Relaxed crystal structures

TiAg7 (Fm-3m), relaxed in r2SCAN:
{"group": "Fm-3m", "cell": {"a": 8.245}, "sites": [["Ag", "4a", 0, 0, 0], ["Ag", "24d", 0, 0.25, 0.25], ["Ti", "4b", 0.5, 0.5, 0.5]]}

HfVPd6 (Fm-3m), relaxed in r2SCAN:
{"group": "Fm-3m", "cell": {"a": 7.871}, "sites": [["V", "4a", 0, 0, 0], ["Pd", "24d", 0, 0.25, 0.25], ["Hf", "4b", 0.5, 0.5, 0.5]]}

TiVZn6 (Fm-3m), relaxed in r2SCAN:
{"group": "Fm-3m", "cell": {"a": 7.704}, "sites": [["V", "4a", 0, 0, 0], ["Zn", "24d", 0, 0.25, 0.25], ["Ti", "4b", 0.5, 0.5, 0.5]]}

TiTaCo6 (Fm-3m), relaxed in PBEsol:
{"group": "Fm-3m", "cell": {"a": 7.121}, "sites": [["Ta", "4a", 0, 0, 0], ["Co", "24d", 0, 0.25, 0.25], ["Ti", "4b", 0.5, 0.5, 0.5]]}

ScTiCo6 (Fm-3m), relaxed in r2SCAN:
{"group": "Fm-3m", "cell": {"a": 7.303}, "sites": [["Sc", "4a", 0, 0, 0], ["Co", "24d", 0, 0.25, 0.25], ["Ti", "4b", 0.5, 0.5, 0.5]]}

Co6PdPt (Fm-3m), relaxed in PBEsol:
{"group": "Fm-3m", "cell": {"a": 7.205}, "sites": [["Pd", "4a", 0, 0, 0], ["Co", "24d", 0, 0.25, 0.25], ["Pt", "4b", 0.5, 0.5, 0.5]]}

CoCu7 (Fm-3m), relaxed in r2SCAN:
{"group": "Fm-3m", "cell": {"a": 7.167}, "sites": [["Cu", "4a", 0, 0, 0], ["Cu", "24d", 0, 0.25, 0.25], ["Co", "4b", 0.5, 0.5, 0.5]]}

CoPdCu6 (Fm-3m), relaxed in r2SCAN:
{"group": "Fm-3m", "cell": {"a": 7.275}, "sites": [["Pd", "4a", 0, 0, 0], ["Cu", "24d", 0, 0.25, 0.25], ["Co", "4b", 0.5, 0.5, 0.5]]}

Co6PdPt (P-6m2), relaxed in r2SCAN:
{"group": "P-6m2", "cell": {"a": 5.182, "c": 4.107}, "sites": [["Pd", "1c", "1/3", "2/3", 0], ["Co", "3j", 0.8436, 0.1564, 0], ["Pt", "1f", "2/3", "1/3", 0.5], ["Co", "3k", 0.1568, 0.8432, 0.5]]}

Co6PdPt (P4/mmm), relaxed in r2SCAN:
{"group": "P4/mmm", "cell": {"a": 2.626, "c": 14.015}, "sites": [["Pt", "1a", 0, 0, 0], ["Pd", "1b", 0, 0, 0.5], ["Co", "2h", 0.5, 0.5, 0.136], ["Co", "2g", 0, 0, 0.2506], ["Co", "2h", 0.5, 0.5, 0.3646]]}
